Relaxed structures from a DFT study of a free-standing (11-20) film of 10 cation layers cut from α (corundum, R-3c) Al2O3; indexed on a 4.8 × 4.8 × 13.0 Å cell, bare

They can include metastable forms, forms that only their symmetry keeps from distorting, and reference structures, such as a clean host or a free molecule. Many lattices were held, and may come from another functional. Learned potentials proposed many of the starting structures, and made any amorphous part.

A film (40 Al and 60 O atoms), relaxed in r2SCAN+rVV10:
100
Lattice="5.1177 0 0 0.7097 6.946 0 0 0 37.1" pbc="T T F"
O 0.882 0.119 7.018
O 3.119 4.362 6.987
O 5.396 2.757 7.082
Al 1.986 3.06 7.584
Al 4.755 1.071 7.798
Al 2.599 5.94 7.791
Al 4.704 4.276 7.898
O 4.482 6.189 8.23
O 3.047 1.872 8.397
O 1.274 4.341 8.643
O 0.213 1.579 9.421
O 3.851 4.115 9.559
O 2.448 6.288 9.6
Al 3.905 2.394 10.183
Al 4.224 5.918 10.16
Al 1.604 1.001 10.312
Al 1.989 4.534 10.284
O 3.407 0.676 10.918
O 2.08 2.772 10.907
O 5.641 5.245 11.151
O 3.076 5.193 11.717
O 0.859 0.67 11.939
O 4.633 2.79 11.877
Al 4.18 1.036 12.607
Al 1.292 2.449 12.609
Al 4.521 4.501 12.6
Al 1.639 5.916 12.637
O 1.201 4.149 13.332
O 4.963 6.279 13.34
O 2.737 1.743 13.524
O 5.293 1.746 14.077
O 3.762 4.147 14.26
O 2.409 6.273 14.274
Al 1.617 1.033 14.99
Al 3.851 2.447 14.989
Al 1.974 4.501 14.991
Al 4.201 5.918 14.988
O 3.407 0.676 15.714
O 2.059 2.801 15.715
O 5.646 5.209 15.907
O 3.088 5.209 16.445
O 0.849 0.675 16.637
O 4.617 2.802 16.638
Al 4.177 1.031 17.362
Al 1.289 2.446 17.364
Al 4.532 4.503 17.363
Al 1.644 5.919 17.363
O 1.205 4.147 18.09
O 4.972 6.275 18.089
O 2.734 1.738 18.282
O 5.293 1.738 18.818
O 3.764 4.147 19.011
O 2.414 6.275 19.01
Al 1.62 1.031 19.736
Al 3.849 2.446 19.738
Al 1.974 4.503 19.737
Al 4.204 5.919 19.736
O 3.409 0.674 20.462
O 2.06 2.801 20.463
O 5.648 5.213 20.655
O 3.09 5.213 21.193
O 0.85 0.675 21.385
O 4.62 2.8 21.386
Al 4.175 1.029 22.111
Al 1.292 2.443 22.11
Al 4.535 4.504 22.112
Al 1.644 5.921 22.109
O 1.21 4.149 22.826
O 4.974 6.275 22.84
O 2.734 1.73 23.023
O 5.291 1.733 23.576
O 3.774 4.143 23.76
O 2.419 6.273 23.768
Al 1.618 1.026 24.491
Al 3.848 2.439 24.493
Al 1.981 4.505 24.463
Al 4.216 5.921 24.5
O 3.395 0.686 25.223
O 2.051 2.806 25.161
O 0.544 5.228 25.383
O 3.097 5.176 25.949
O 0.83 0.704 26.193
O 4.621 2.799 26.182
Al 1.306 2.475 26.788
Al 1.631 5.887 26.816
Al 4.123 1.082 26.917
Al 4.514 4.504 26.939
O 1.172 4.133 27.5
O 4.887 6.307 27.541
O 2.697 1.896 27.679
O 2.346 6.08 28.457
O 4.981 1.603 28.703
O 4.256 4.232 28.87
Al 4.034 6.145 29.202
Al 3.273 2.405 29.302
Al 1.022 4.481 29.309
Al 0.924 0.415 29.516
O 2.633 0.718 30.018
O 2.029 3.357 30.082
O 5.619 6.06 30.113

A film (40 Al and 60 O atoms), relaxed in r2SCAN+rVV10:
100
Lattice="5.1177 0 0 0.7097 6.946 0 0 0 37.2" pbc="T T F"
O 4.582 3.357 7.048
O 3.055 6.06 7.017
O 5.186 0.719 7.111
Al 3.478 0.415 7.614
Al 0.709 2.405 7.828
Al 3.576 4.482 7.821
Al 1.47 6.145 7.927
O 1.691 4.232 8.26
O 2.417 1.603 8.428
O 4.9 6.08 8.672
O 5.251 1.896 9.451
O 3.726 4.132 9.629
O 2.323 6.306 9.588
Al 1.559 1.081 10.212
Al 1.95 4.503 10.19
Al 3.86 2.474 10.341
Al 4.185 5.887 10.313
O 3.385 0.703 10.936
O 2.058 2.798 10.947
O 0.533 5.175 11.18
O 3.098 5.227 11.747
O 0.831 0.684 11.906
O 4.605 2.805 11.968
Al 4.173 1.025 12.638
Al 1.284 2.438 12.636
Al 1.653 5.92 12.629
Al 4.535 4.504 12.666
O 1.212 4.141 13.368
O 4.974 6.271 13.361
O 2.728 1.731 13.553
O 5.289 1.728 14.106
O 3.765 4.146 14.302
O 2.412 6.273 14.289
Al 1.614 1.026 15.017
Al 3.848 2.44 15.019
Al 1.974 4.501 15.015
Al 4.2 5.919 15.02
O 3.406 0.672 15.743
O 2.059 2.798 15.742
O 5.647 5.21 15.935
O 3.087 5.21 16.474
O 0.849 0.671 16.666
O 4.617 2.798 16.665
Al 4.178 1.027 17.392
Al 1.289 2.442 17.39
Al 4.532 4.5 17.391
Al 1.643 5.916 17.391
O 1.204 4.144 18.117
O 4.972 6.271 18.118
O 2.733 1.734 18.31
O 5.292 1.734 18.846
O 3.763 4.143 19.037
O 2.413 6.271 19.038
Al 1.619 1.026 19.764
Al 3.848 2.442 19.765
Al 1.973 4.499 19.763
Al 4.203 5.915 19.764
O 3.409 0.67 20.491
O 2.059 2.798 20.491
O 5.647 5.207 20.681
O 3.089 5.207 21.218
O 0.85 0.67 21.412
O 4.618 2.798 21.412
Al 4.179 1.024 22.137
Al 1.29 2.443 22.137
Al 4.534 4.5 22.137
Al 1.645 5.913 22.137
O 1.205 4.144 22.863
O 4.974 6.269 22.863
O 2.735 1.733 23.051
O 5.294 1.734 23.595
O 3.764 4.146 23.788
O 2.415 6.267 23.788
Al 1.624 1.02 24.506
Al 3.846 2.447 24.506
Al 1.966 4.509 24.515
Al 4.214 5.904 24.515
O 3.413 0.667 25.22
O 2.058 2.8 25.22
O 5.649 5.206 25.43
O 3.091 5.206 25.989
O 0.856 0.671 26.172
O 4.616 2.795 26.172
Al 4.19 1.011 26.851
Al 1.282 2.455 26.852
Al 4.519 4.506 26.931
Al 1.663 5.907 26.931
O 1.19 4.137 27.584
O 4.992 6.276 27.584
O 2.736 1.733 27.709
O 0.178 1.733 28.407
O 3.759 4.165 28.639
O 2.423 6.248 28.638
Al 1.723 1.074 29.203
Al 3.75 2.393 29.203
Al 1.791 4.43 29.294
Al 4.392 5.983 29.295
O 3.369 0.687 29.928
O 2.104 2.779 29.928
O 0.533 5.206 30.183

A film (40 Al and 60 O atoms), relaxed in r2SCAN+rVV10:
100
Lattice="5.1177 0 0 0.7097 6.946 0 0 0 37.2" pbc="T T F"
O 3.089 5.211 6.999
O 0.808 0.692 7.255
O 4.66 2.783 7.255
Al 4.347 4.434 7.888
Al 1.831 5.987 7.888
Al 4.279 1.078 7.979
Al 1.189 2.397 7.979
O 1.198 4.169 8.543
O 4.98 6.252 8.543
O 2.734 1.737 8.775
O 5.293 1.737 9.473
O 3.747 4.141 9.598
O 2.431 6.28 9.598
Al 1.629 1.015 10.329
Al 3.839 2.46 10.329
Al 1.958 4.51 10.251
Al 4.22 5.911 10.251
O 3.413 0.675 11.009
O 2.055 2.8 11.009
O 5.648 5.21 11.192
O 3.089 5.21 11.751
O 0.853 0.671 11.96
O 4.615 2.804 11.96
Al 4.182 1.024 12.674
Al 1.286 2.451 12.674
Al 4.524 4.512 12.665
Al 1.654 5.908 12.665
O 1.204 4.15 13.392
O 4.974 6.271 13.392
O 2.734 1.737 13.585
O 5.293 1.737 14.129
O 3.764 4.148 14.317
O 2.415 6.273 14.317
Al 1.62 1.028 15.042
Al 3.849 2.447 15.042
Al 1.975 4.504 15.042
Al 4.204 5.917 15.042
O 3.409 0.673 15.767
O 2.06 2.801 15.767
O 5.648 5.21 15.96
O 3.09 5.21 16.497
O 0.851 0.673 16.688
O 4.619 2.801 16.688
Al 4.179 1.029 17.414
Al 1.29 2.445 17.414
Al 4.534 4.502 17.414
Al 1.645 5.918 17.414
O 1.206 4.146 18.141
O 4.974 6.274 18.141
O 2.735 1.737 18.332
O 5.294 1.737 18.868
O 3.765 4.146 19.06
O 2.415 6.274 19.06
Al 1.621 1.029 19.786
Al 3.85 2.445 19.786
Al 1.976 4.502 19.786
Al 4.204 5.918 19.786
O 3.41 0.673 20.512
O 2.06 2.801 20.512
O 5.649 5.21 20.703
O 3.09 5.21 21.24
O 0.851 0.673 21.433
O 4.619 2.801 21.433
Al 4.18 1.027 22.158
Al 1.291 2.446 22.158
Al 4.535 4.503 22.158
Al 1.646 5.916 22.158
O 1.206 4.147 22.883
O 4.975 6.272 22.883
O 2.735 1.737 23.072
O 5.294 1.737 23.615
O 3.765 4.149 23.808
O 2.416 6.27 23.808
Al 1.625 1.024 24.526
Al 3.847 2.45 24.526
Al 1.967 4.512 24.535
Al 4.214 5.908 24.535
O 3.413 0.671 25.24
O 2.058 2.803 25.24
O 0.532 5.21 25.449
O 3.091 5.21 26.009
O 0.856 0.675 26.191
O 4.616 2.799 26.191
Al 4.19 1.015 26.871
Al 1.282 2.459 26.871
Al 4.519 4.509 26.949
Al 1.663 5.911 26.95
O 1.19 4.14 27.602
O 4.992 6.279 27.602
O 2.736 1.737 27.727
O 0.177 1.737 28.425
O 3.759 4.168 28.657
O 2.423 6.252 28.657
Al 1.723 1.077 29.221
Al 3.75 2.396 29.221
Al 1.791 4.433 29.312
Al 4.392 5.986 29.313
O 3.369 0.691 29.945
O 2.104 2.782 29.945
O 0.533 5.209 30.201

A film (40 Al and 60 O atoms), relaxed in r2SCAN+rVV10:
100
Lattice="5.1177 0 0 0.7097 6.946 0 0 0 37.2" pbc="T T F"
O 0.875 0.123 7.043
O 3.111 4.366 7.012
O 5.388 2.761 7.106
Al 1.979 3.064 7.609
Al 4.748 1.075 7.823
Al 2.591 5.944 7.816
Al 4.696 4.28 7.923
O 4.475 6.193 8.256
O 3.04 1.876 8.422
O 1.266 4.345 8.669
O 0.206 1.583 9.447
O 3.843 4.118 9.584
O 2.441 6.292 9.626
Al 3.898 2.397 10.208
Al 4.217 5.921 10.186
Al 1.597 1.004 10.338
Al 1.982 4.538 10.31
O 3.399 0.68 10.943
O 2.072 2.775 10.933
O 5.633 5.249 11.177
O 3.068 5.196 11.744
O 4.625 2.793 11.903
O 0.851 0.673 11.965
Al 4.172 1.04 12.633
Al 1.284 2.453 12.635
Al 4.513 4.504 12.626
Al 1.631 5.919 12.663
O 1.192 4.152 13.358
O 4.954 6.282 13.366
O 2.728 1.747 13.551
O 5.284 1.749 14.103
O 3.754 4.15 14.287
O 2.401 6.277 14.3
Al 1.608 1.036 15.017
Al 3.843 2.451 15.016
Al 1.966 4.504 15.018
Al 4.193 5.921 15.014
O 3.398 0.679 15.741
O 2.05 2.804 15.742
O 5.637 5.212 15.934
O 3.08 5.212 16.473
O 0.84 0.678 16.665
O 4.608 2.805 16.665
Al 4.168 1.033 17.39
Al 1.28 2.448 17.392
Al 4.524 4.506 17.391
Al 1.636 5.921 17.391
O 1.196 4.15 18.118
O 4.963 6.277 18.117
O 2.724 1.741 18.31
O 5.283 1.741 18.847
O 3.754 4.15 19.039
O 2.405 6.277 19.038
Al 1.61 1.033 19.766
Al 3.839 2.448 19.766
Al 1.965 4.506 19.765
Al 4.194 5.921 19.765
O 3.4 0.677 20.492
O 2.049 2.804 20.492
O 5.638 5.214 20.683
O 3.079 5.214 21.221
O 0.841 0.676 21.414
O 4.608 2.804 21.414
Al 4.169 1.031 22.14
Al 1.281 2.45 22.14
Al 4.524 4.507 22.14
Al 1.635 5.92 22.14
O 1.195 4.151 22.866
O 4.964 6.276 22.866
O 2.725 1.74 23.055
O 5.283 1.74 23.598
O 3.754 4.153 23.792
O 2.405 6.274 23.792
Al 1.613 1.027 24.511
Al 3.836 2.454 24.51
Al 1.955 4.516 24.519
Al 4.203 5.911 24.519
O 3.402 0.674 25.224
O 2.047 2.807 25.224
O 5.638 5.213 25.434
O 3.079 5.214 25.994
O 0.845 0.679 26.177
O 4.604 2.803 26.177
Al 4.178 1.019 26.857
Al 1.271 2.463 26.857
Al 4.507 4.513 26.936
Al 1.651 5.914 26.935
O 1.178 4.144 27.589
O 4.98 6.283 27.589
O 2.724 1.741 27.714
O 5.283 1.741 28.413
O 3.747 4.172 28.643
O 2.411 6.255 28.644
Al 1.71 1.082 29.209
Al 3.737 2.401 29.209
Al 1.778 4.438 29.3
Al 4.378 5.991 29.299
O 3.356 0.695 29.934
O 2.092 2.787 29.933
O 5.637 5.214 30.188
